Relaxed structures: Pmc21 AlInN2(010) [wurtzite (10-10)] on P-3m1 MgI2(0001)

6 cells of AlInN2(010) on 7 of MgI2(0001), with [30-1] along [5-4-10]; the film is strained by +2.4% and −3.5% in the plane and +0.6% along its normal. The learned potential PET-MAD placed the film on the substrate, for up to three pairs of terminations. DFT then relaxed up to 6 Å on each side of the interface, with the rest of the substrate held and the rest of the film rigid, and the same atoms of each slab alone.

The interface (48 Al, 42 I, 48 In, 21 Mg and 96 N atoms), relaxed in r2SCAN+rVV10:
255
Lattice="-2.0777 10.7959 0 -8.3107 -7.1972 0 0 0 56" pbc="T T F"
I -8.313 -2.403 7.436
I -4.158 -2.403 7.436
I -6.236 1.196 7.436
I -2.08 1.196 7.436
I -8.313 4.794 7.436
I -4.158 4.794 7.436
I -2.081 8.393 7.436
Mg -6.238 -3.604 9.089
Mg -8.316 -0.006 9.089
Mg -4.16 -0.006 9.089
Mg -0.005 -0.006 9.089
Mg -6.238 3.593 9.089
Mg -2.083 3.593 9.089
Mg -4.16 7.192 9.089
I -8.316 -4.802 10.75
I -6.238 -1.204 10.75
I -2.083 -1.204 10.75
I -8.316 2.395 10.75
I -4.16 2.395 10.75
I -6.238 5.993 10.75
I -2.083 5.993 10.75
I -8.311 -2.399 14.27
I -4.155 -2.399 14.27
I -6.233 1.2 14.27
I -2.078 1.199 14.27
I -8.311 4.798 14.27
I -4.155 4.798 14.27
I -2.078 8.397 14.27
Mg -6.233 -3.599 15.936
Mg -8.311 0 15.936
Mg -4.155 0 15.936
Mg 0 0 15.936
Mg -6.233 3.599 15.936
Mg -2.078 3.599 15.936
Mg -4.155 7.197 15.936
I -8.311 -4.798 17.602
I -6.233 -1.199 17.602
I -2.078 -1.2 17.602
I -8.311 2.399 17.602
I -4.155 2.399 17.602
I -6.233 5.998 17.602
I -2.078 5.998 17.602
I -8.256 -2.484 21.045
I -6.206 1.151 21.001
I -4.137 4.785 21.047
I -2.03 1.127 21.104
I -2.054 8.411 21.129
I -4.117 -2.439 21.169
I -8.285 4.803 21.191
Mg -8.242 -0.081 22.679
Mg -6.147 3.509 22.697
Mg -2.055 3.544 22.718
Mg -4.169 -0.002 22.773
Mg -10.369 3.597 22.835
Mg -4.098 7.139 22.757
Mg -6.234 -3.581 22.852
I -2.016 5.938 24.324
I -6.237 -1.194 24.433
I -8.21 2.362 24.387
I -4.132 2.356 24.366
I -8.34 -4.804 24.513
I -2.052 -1.225 24.513
I -6.167 5.959 24.487
N -6.715 -5.484 27.536
N -5.668 -2.487 27.538
N -4.639 0.517 27.519
N -9.856 2.321 27.546
N -3.598 3.524 27.534
N -2.587 6.529 27.567
In -3.741 -3.157 27.695
In -8.968 -1.338 27.728
In -2.705 -0.157 27.66
In -7.922 1.656 27.696
In -1.665 2.852 27.671
In -6.865 4.649 27.689
Al -4.604 2.182 28.348
Al -6.679 -3.815 28.355
Al -5.64 -0.812 28.352
Al -9.805 3.986 28.356
Al -3.576 5.184 28.369
Al -2.542 8.196 28.374
N -8.475 -3.19 28.598
N -7.437 -0.188 28.599
N -1.212 1.012 28.588
N -6.399 2.805 28.594
N -5.365 5.8 28.615
N -4.332 8.813 28.61
N -5.87 -4.094 30.113
N -4.834 -1.092 30.11
N -3.794 1.904 30.104
N -8.985 3.703 30.11
N -2.75 4.9 30.117
N -1.71 7.902 30.12
Al -3.055 -1.707 30.326
Al -8.241 0.091 30.332
Al -2.015 1.287 30.316
Al -7.204 3.089 30.324
Al -0.972 4.281 30.329
Al -6.168 6.086 30.331
In -7.19 -5.317 31.238
In -6.151 -2.317 31.237
N -8.224 -1.599 31.185
N -1.992 -0.395 31.185
In -5.111 0.683 31.237
N -7.182 1.403 31.187
N -0.953 2.595 31.185
In -4.075 3.678 31.238
N -6.147 4.398 31.189
In -3.036 6.68 31.238
N -5.109 7.401 31.189
In -1.997 9.682 31.239
N -6.679 -5.499 33.338
N -5.64 -2.5 33.338
In -8.763 -1.41 33.267
In -2.53 -0.211 33.267
N -4.601 0.499 33.338
In -7.724 1.588 33.267
N -9.795 2.298 33.338
In -1.491 2.788 33.267
N -3.562 3.498 33.338
In -6.685 4.587 33.267
N -2.523 6.497 33.338
In -5.646 7.586 33.267
Al -6.685 -3.814 34.235
Al -5.646 -0.816 34.235
Al -4.607 2.183 34.235
Al -9.802 3.983 34.235
Al -3.569 5.182 34.235
Al -2.53 8.181 34.235
N -8.475 -3.184 34.4
N -7.436 -0.186 34.4
N -1.203 1.014 34.4
N -6.397 2.813 34.4
N -5.359 5.812 34.4
N -4.32 8.811 34.4
N -5.878 -4.085 35.916
N -4.839 -1.086 35.916
N -3.8 1.913 35.916
N -8.995 3.712 35.916
N -2.762 4.911 35.916
N -1.723 7.91 35.916
Al -3.05 -1.715 36.081
Al -8.244 0.084 36.081
Al -2.011 1.284 36.081
Al -7.205 3.083 36.081
Al -0.972 4.283 36.081
Al -6.166 6.082 36.081
N -8.238 -1.599 36.978
N -2.005 -0.4 36.978
N -7.199 1.399 36.978
N -0.966 2.599 36.978
N -6.16 4.398 36.978
N -5.121 7.397 36.978
In -7.205 -5.31 37.05
In -6.166 -2.312 37.05
In -5.127 0.687 37.05
In -4.089 3.686 37.05
In -3.05 6.685 37.05
In -2.011 9.684 37.05
N -6.679 -5.499 39.137
N -5.64 -2.5 39.137
In -8.763 -1.41 39.065
In -2.53 -0.211 39.065
N -4.601 0.499 39.137
In -7.724 1.588 39.065
N -9.795 2.298 39.137
In -1.491 2.788 39.065
N -3.562 3.498 39.137
In -6.685 4.587 39.065
N -2.523 6.497 39.137
In -5.646 7.586 39.065
Al -6.685 -3.814 40.033
Al -5.646 -0.816 40.033
Al -4.607 2.183 40.033
Al -9.802 3.983 40.033
Al -3.569 5.182 40.033
Al -2.53 8.181 40.033
N -8.475 -3.184 40.198
N -7.436 -0.186 40.198
N -1.203 1.014 40.198
N -6.397 2.813 40.198
N -5.359 5.812 40.198
N -4.32 8.811 40.198
N -5.878 -4.085 41.714
N -4.839 -1.086 41.714
N -3.8 1.913 41.714
N -8.995 3.712 41.714
N -2.762 4.911 41.714
N -1.723 7.91 41.714
Al -3.05 -1.715 41.88
Al -8.244 0.084 41.88
Al -2.011 1.284 41.88
Al -7.205 3.083 41.88
Al -0.972 4.283 41.88
Al -6.166 6.082 41.88
In -7.205 -5.31 42.849
In -6.166 -2.312 42.849
N -8.238 -1.599 42.776
N -2.005 -0.4 42.776
In -5.127 0.687 42.849
N -7.199 1.399 42.776
N -0.966 2.599 42.776
In -4.089 3.686 42.849
N -6.16 4.398 42.776
In -3.05 6.685 42.849
N -5.121 7.397 42.776
In -2.011 9.684 42.849
N -6.664 -5.497 44.92
N -5.625 -2.499 44.92
In -8.747 -1.419 44.87
In -2.514 -0.219 44.87
N -4.586 0.5 44.92
In -7.708 1.58 44.87
N -9.78 2.3 44.92
In -1.476 2.78 44.87
N -3.547 3.499 44.92
In -6.67 4.579 44.87
N -2.508 6.498 44.92
In -5.631 7.578 44.87
Al -6.686 -3.81 45.769
Al -5.648 -0.811 45.769
Al -4.609 2.188 45.769
Al -9.803 3.987 45.769
Al -3.57 5.187 45.769
Al -2.531 8.185 45.769
N -8.468 -3.194 46.003
N -7.43 -0.195 46.003
N -1.196 1.004 46.003
N -6.391 2.804 46.003
N -5.352 5.803 46.003
N -4.313 8.802 46.003
N -5.888 -4.086 47.501
N -4.849 -1.088 47.501
N -3.811 1.911 47.501
N -9.005 3.711 47.501
N -2.772 4.91 47.501
N -1.733 7.909 47.501
Al -3.062 -1.709 47.758
Al -8.256 0.091 47.758
Al -2.023 1.29 47.758
Al -7.218 3.09 47.758
Al -0.985 4.289 47.758
Al -6.179 6.088 47.758
In -7.415 -5.236 48.382
In -6.377 -2.237 48.382
In -5.338 0.761 48.382
In -4.299 3.76 48.382
In -3.26 6.759 48.382
In -2.221 9.758 48.382
N -8.29 -1.578 48.577
N -2.057 -0.378 48.577
N -7.252 1.421 48.577
N -1.019 2.621 48.577
N -6.213 4.42 48.577
N -5.174 7.419 48.577

The strained slab of Pmc21 AlInN2(010) [wurtzite (10-10)] alone (48 Al, 48 In and 96 N atoms), relaxed in r2SCAN+rVV10:
192
Lattice="-2.0777 10.7959 0 -8.3107 -7.1972 0 0 0 34.56" pbc="T T F"
N -6.721 -5.479 6.761
N -5.682 -2.481 6.761
N -4.643 0.518 6.761
N -9.837 2.318 6.761
N -3.604 3.517 6.761
N -2.565 6.516 6.761
In -3.76 -3.146 6.927
In -8.954 -1.346 6.927
In -2.721 -0.147 6.927
In -7.915 1.652 6.927
In -1.682 2.852 6.927
In -6.876 4.651 6.927
Al -6.687 -3.812 7.571
Al -5.649 -0.813 7.571
Al -4.61 2.186 7.571
Al -9.804 3.986 7.571
Al -3.571 5.185 7.571
Al -2.532 8.184 7.571
N -8.478 -3.191 7.829
N -7.439 -0.192 7.829
N -1.206 1.008 7.829
N -6.4 2.807 7.829
N -5.361 5.806 7.829
N -4.322 8.805 7.829
N -5.869 -4.095 9.334
N -4.83 -1.097 9.334
N -3.791 1.902 9.334
N -8.985 3.702 9.334
N -2.752 4.901 9.334
N -1.713 7.9 9.334
Al -3.05 -1.712 9.553
Al -8.245 0.087 9.553
Al -2.012 1.287 9.553
Al -7.206 3.086 9.553
Al -0.973 4.285 9.553
Al -6.167 6.085 9.553
N -8.223 -1.6 10.412
N -1.99 -0.4 10.412
N -7.184 1.399 10.412
N -0.951 2.599 10.412
N -6.145 4.398 10.412
N -5.106 7.397 10.412
In -7.189 -5.318 10.459
In -6.15 -2.319 10.459
In -5.111 0.68 10.459
In -4.072 3.679 10.459
In -3.034 6.678 10.459
In -1.995 9.677 10.459
In -8.761 -1.412 12.489
In -2.528 -0.213 12.489
In -7.722 1.587 12.489
In -1.489 2.786 12.489
In -6.684 4.586 12.489
In -5.645 7.584 12.489
N -6.677 -5.5 12.561
N -5.638 -2.502 12.561
N -4.599 0.497 12.561
N -9.794 2.297 12.561
N -3.561 3.496 12.561
N -2.522 6.495 12.561
Al -6.684 -3.816 13.457
Al -5.645 -0.817 13.457
Al -4.606 2.182 13.457
Al -9.8 3.981 13.457
Al -3.567 5.18 13.457
Al -2.528 8.179 13.457
N -8.473 -3.186 13.622
N -7.435 -0.187 13.622
N -1.202 1.012 13.622
N -6.396 2.812 13.622
N -5.357 5.81 13.622
N -4.318 8.809 13.622
N -5.876 -4.087 15.138
N -4.838 -1.088 15.138
N -3.799 1.911 15.138
N -8.993 3.71 15.138
N -2.76 4.91 15.138
N -1.721 7.908 15.138
Al -3.048 -1.717 15.303
Al -8.242 0.083 15.303
Al -2.009 1.282 15.303
Al -7.203 3.082 15.303
Al -0.971 4.281 15.303
Al -6.165 6.08 15.303
N -8.236 -1.601 16.2
N -2.003 -0.402 16.2
N -7.197 1.398 16.2
N -0.964 2.597 16.2
N -6.159 4.396 16.2
N -5.12 7.395 16.2
In -7.203 -5.312 16.273
In -6.165 -2.313 16.273
In -5.126 0.685 16.273
In -4.087 3.684 16.273
In -3.048 6.683 16.273
In -2.009 9.682 16.273
In -8.761 -1.412 18.288
In -2.528 -0.213 18.288
In -7.722 1.587 18.288
In -1.489 2.786 18.288
In -6.684 4.586 18.288
In -5.645 7.584 18.288
N -6.677 -5.5 18.359
N -5.638 -2.502 18.359
N -4.599 0.497 18.359
N -9.794 2.297 18.359
N -3.561 3.496 18.359
N -2.522 6.495 18.359
Al -6.684 -3.816 19.256
Al -5.645 -0.817 19.256
Al -4.606 2.182 19.256
Al -9.8 3.981 19.256
Al -3.567 5.18 19.256
Al -2.528 8.179 19.256
N -8.473 -3.186 19.421
N -7.435 -0.187 19.421
N -1.202 1.012 19.421
N -6.396 2.812 19.421
N -5.357 5.81 19.421
N -4.318 8.809 19.421
N -5.876 -4.087 20.937
N -4.838 -1.088 20.937
N -3.799 1.911 20.937
N -8.993 3.71 20.937
N -2.76 4.91 20.937
N -1.721 7.908 20.937
Al -3.048 -1.717 21.102
Al -8.242 0.083 21.102
Al -2.009 1.282 21.102
Al -7.203 3.082 21.102
Al -0.971 4.281 21.102
Al -6.165 6.08 21.102
N -8.236 -1.601 21.998
N -2.003 -0.402 21.998
N -7.197 1.398 21.998
N -0.964 2.597 21.998
N -6.159 4.396 21.998
N -5.12 7.395 21.998
In -7.203 -5.312 22.072
In -6.165 -2.313 22.072
In -5.126 0.685 22.072
In -4.087 3.684 22.072
In -3.048 6.683 22.072
In -2.009 9.682 22.072
N -6.662 -5.499 24.143
N -5.623 -2.5 24.143
In -8.746 -1.421 24.092
In -2.513 -0.221 24.092
N -4.584 0.498 24.143
In -7.707 1.578 24.092
N -9.778 2.298 24.143
In -1.474 2.778 24.092
N -3.545 3.497 24.143
In -6.668 4.577 24.092
N -2.507 6.496 24.143
In -5.629 7.576 24.092
Al -6.685 -3.812 24.992
Al -5.646 -0.813 24.992
Al -4.607 2.186 24.992
Al -9.801 3.985 24.992
Al -3.568 5.185 24.992
Al -2.529 8.184 24.992
N -8.467 -3.196 25.225
N -7.428 -0.197 25.225
N -1.195 1.003 25.225
N -6.389 2.802 25.225
N -5.35 5.801 25.225
N -4.311 8.8 25.225
N -5.886 -4.088 26.724
N -4.848 -1.089 26.724
N -3.809 1.91 26.724
N -9.003 3.709 26.724
N -2.77 4.908 26.724
N -1.731 7.907 26.724
Al -3.061 -1.71 26.98
Al -8.255 0.089 26.98
Al -2.022 1.288 26.98
Al -7.216 3.088 26.98
Al -0.983 4.287 26.98
Al -6.177 6.087 26.98
In -7.414 -5.238 27.605
In -6.375 -2.239 27.605
In -5.336 0.76 27.605
In -4.297 3.759 27.605
In -3.258 6.757 27.605
In -2.22 9.756 27.605
N -8.289 -1.58 27.8
N -2.056 -0.38 27.8
N -7.25 1.419 27.8
N -1.017 2.619 27.8
N -6.211 4.418 27.8
N -5.172 7.417 27.8
